Relaxed structures: Imma BaPbO3(001) on Pm-3m BaZrO3(110)

1 cell of BaPbO3(001) on 2 of BaZrO3(110), with [100] along [1-10]; the film is strained by −1.4% and −1.6% in the plane and +1.2% along its normal. The learned potential PET-MAD placed the film on the substrate, for up to three pairs of terminations. DFT then relaxed up to 6 Å on each side of the interface, with the rest of the substrate held and the rest of the film rigid, and the same atoms of each slab alone.

The interface (30 Ba, 90 O, 16 Pb and 14 Zr atoms), relaxed in r2SCAN+rVV10:
150
Lattice="0 5.9322 0 -8.3894 0 0 0 0 60.48" pbc="T T F"
O -6.289 4.788 7.921
O -2.095 4.788 7.921
Ba -8.388 0.053 8.915
Ba -4.193 0.053 8.915
O -8.386 2.798 8.863
O -4.192 2.798 8.863
Zr -6.291 3.191 8.988
Zr -2.096 3.191 8.988
O -6.291 1.334 10.309
O -2.096 1.334 10.309
O -6.294 4.259 10.635
O -2.099 4.259 10.635
Zr -6.292 0.036 11.919
Zr -2.097 0.036 11.919
O -4.194 5.914 11.917
O 0.001 5.914 11.917
Ba -4.194 2.973 11.965
Ba 0.001 2.973 11.965
O -6.292 1.483 13.417
O -2.097 1.483 13.417
O -6.292 4.449 13.417
O -2.097 4.449 13.417
Ba -4.195 0 14.9
Ba 0 0 14.9
Zr -6.292 2.966 14.9
O -4.195 2.966 14.9
Zr -2.097 2.966 14.9
O 0 2.966 14.9
O -6.292 1.483 16.383
O -2.097 1.483 16.383
O -6.292 4.449 16.383
O -2.097 4.449 16.383
Zr -6.292 0 17.866
O -4.195 0 17.866
Zr -2.097 0 17.866
O 0 0 17.866
Ba -4.195 2.966 17.866
Ba 0 2.966 17.866
O -6.292 1.483 19.349
O -2.097 1.483 19.349
O -6.292 4.449 19.349
O -2.097 4.449 19.349
Ba -4.195 0 20.832
Ba 0 0 20.832
Zr -6.292 2.966 20.832
O -4.195 2.966 20.832
Zr -2.097 2.966 20.832
O 0 2.966 20.832
O -6.292 1.483 22.315
O -2.097 1.483 22.315
O -6.292 4.449 22.315
O -2.097 4.449 22.315
O 0 0.012 23.738
Zr -6.303 0.001 23.797
Zr -2.087 0.001 23.797
Ba -4.195 2.968 23.795
Ba 0 2.966 23.795
O -4.195 5.923 23.844
O -6.35 1.481 25.287
O -2.041 1.482 25.286
O -6.378 4.45 25.282
O -2.013 4.45 25.283
O -4.195 2.998 26.572
Ba -0.001 0.002 26.73
Ba -4.196 0.001 26.758
Zr -6.28 2.969 26.764
Zr -2.111 2.969 26.764
O -0.001 2.943 26.886
O -6.089 1.518 28.249
O -2.302 1.516 28.248
O -6.144 4.429 28.247
O -2.247 4.427 28.249
O -0.001 0.065 29.395
Pb -6.301 0.012 29.78
Pb -2.091 0.012 29.78
Ba -4.195 2.978 29.763
Ba -0.001 2.977 29.762
O -4.196 5.893 30.111
O -6.557 1.507 31.316
O -1.835 1.51 31.314
O -6.607 4.463 31.315
O -1.785 4.465 31.317
O -4.196 3.009 32.424
Ba -4.196 0.025 32.847
Ba -0.002 0.03 32.834
Pb -6.294 2.992 32.861
Pb -2.098 2.991 32.861
O -0.001 2.97 33.282
O -5.979 1.511 34.395
O -2.411 1.502 34.391
O -5.979 4.478 34.394
O -2.416 4.47 34.395
O -0.002 0.019 35.501
Pb -6.293 0.026 35.941
Pb -2.099 0.027 35.942
Ba -4.195 2.992 35.922
Ba 0 2.992 35.96
O -4.195 0.027 36.379
O -6.61 1.504 37.488
O -1.784 1.512 37.486
O -6.606 4.468 37.483
O -1.784 4.477 37.488
O -4.197 2.985 38.593
Ba 0 0.026 39.015
Pb -6.293 2.993 39.035
Pb -2.098 2.992 39.034
Ba -4.195 0.026 39.052
O 0 2.993 39.471
O -5.979 1.511 40.58
O -2.411 1.502 40.575
O -5.979 4.478 40.579
O -2.416 4.47 40.58
O -0.002 0.019 41.686
Pb -6.293 0.026 42.126
Pb -2.099 0.027 42.127
Ba -4.195 2.992 42.107
Ba 0 2.992 42.144
O -4.195 0.027 42.563
O -6.61 1.504 43.672
O -1.784 1.512 43.671
O -6.606 4.468 43.668
O -1.784 4.477 43.672
O -4.197 2.985 44.778
Ba -4.195 0.026 45.236
Ba 0 0.026 45.199
Pb -6.293 2.993 45.219
Pb -2.098 2.992 45.218
O 0 2.993 45.656
O -5.979 1.511 46.765
O -2.411 1.502 46.76
O -5.979 4.478 46.763
O -2.416 4.47 46.765
O -0.002 0.136 47.9
Pb -6.292 0.024 48.316
Pb -2.1 0.023 48.316
Ba -0.003 2.923 48.27
Ba -4.197 2.99 48.34
O -4.196 5.93 48.785
O -6.597 4.301 49.627
O -1.8 4.299 49.628
O -6.532 1.396 50.057
O -1.859 1.396 50.06
O -4.196 2.678 51.232
Pb -6.35 3.081 51.378
Pb -2.039 3.08 51.379
Ba -4.194 5.922 51.451
Ba 0 5.881 51.544
O 0 2.567 51.941
O -6.221 4.767 52.517
O -2.168 4.765 52.519

The strained slab of Imma BaPbO3(001) alone (16 Ba, 48 O and 16 Pb atoms), relaxed in r2SCAN+rVV10:
80
Lattice="0 5.9322 0 -8.3894 0 0 0 0 38.4" pbc="T T F"
O -6.209 1.793 7.261
O -2.176 1.79 7.261
O -8.388 5.584 7.887
Ba -8.387 2.922 8.21
Ba -4.192 2.961 8.342
Pb -6.341 0.125 8.412
Pb -2.047 0.123 8.412
O -4.195 5.651 8.597
O -6.544 4.377 9.746
O -1.849 4.37 9.738
O -6.583 1.356 10.156
O -1.817 1.35 10.158
O -4.197 2.973 11.028
Ba -4.197 0.035 11.444
Pb -6.296 3.002 11.465
Pb -2.097 3 11.465
Ba -0.002 5.897 11.499
O -0.002 3.108 11.898
O -5.98 1.52 13.017
O -2.412 1.51 13.012
O -5.98 4.487 13.016
O -2.417 4.479 13.017
O -0.003 0.028 14.123
Ba -4.196 3 14.544
Pb -6.294 0.035 14.563
Pb -2.1 0.035 14.564
Ba -0.001 3 14.581
O -4.196 0.035 15
O -6.612 1.512 16.109
O -1.785 1.52 16.108
O -6.607 4.477 16.105
O -1.785 4.486 16.109
O -4.198 2.994 17.215
Ba -0.002 0.034 17.636
Ba -4.196 0.034 17.674
Pb -6.294 3.002 17.656
Pb -2.099 3.001 17.655
O -0.001 3.001 18.093
O -5.98 1.52 19.202
O -2.412 1.51 19.197
O -5.98 4.487 19.2
O -2.417 4.479 19.202
O -0.003 0.028 20.307
Pb -6.294 0.035 20.748
Pb -2.1 0.035 20.749
Ba -4.196 3 20.729
Ba -0.001 3 20.766
O -4.196 0.035 21.185
O -6.612 1.512 22.294
O -1.785 1.52 22.293
O -6.607 4.477 22.289
O -1.785 4.486 22.294
O -4.198 2.994 23.4
Ba -0.002 0.034 23.821
Pb -6.294 3.002 23.841
Pb -2.099 3.001 23.84
Ba -4.196 0.034 23.858
O -0.001 3.001 24.277
O -5.98 1.52 25.386
O -2.412 1.51 25.381
O -5.98 4.487 25.385
O -2.417 4.479 25.386
O -0.003 0.145 26.522
Pb -6.293 0.033 26.937
Pb -2.101 0.032 26.937
Ba -0.004 2.931 26.892
Ba -4.198 2.998 26.962
O -4.197 0.006 27.407
O -6.598 4.309 28.249
O -1.801 4.307 28.249
O -6.533 1.405 28.679
O -1.86 1.405 28.682
O -4.197 2.686 29.854
Pb -6.351 3.089 30
Pb -2.04 3.089 30.001
Ba -4.195 5.931 30.072
Ba -0.001 5.89 30.166
O -0.001 2.576 30.562
O -6.222 4.775 31.138
O -2.169 4.774 31.141
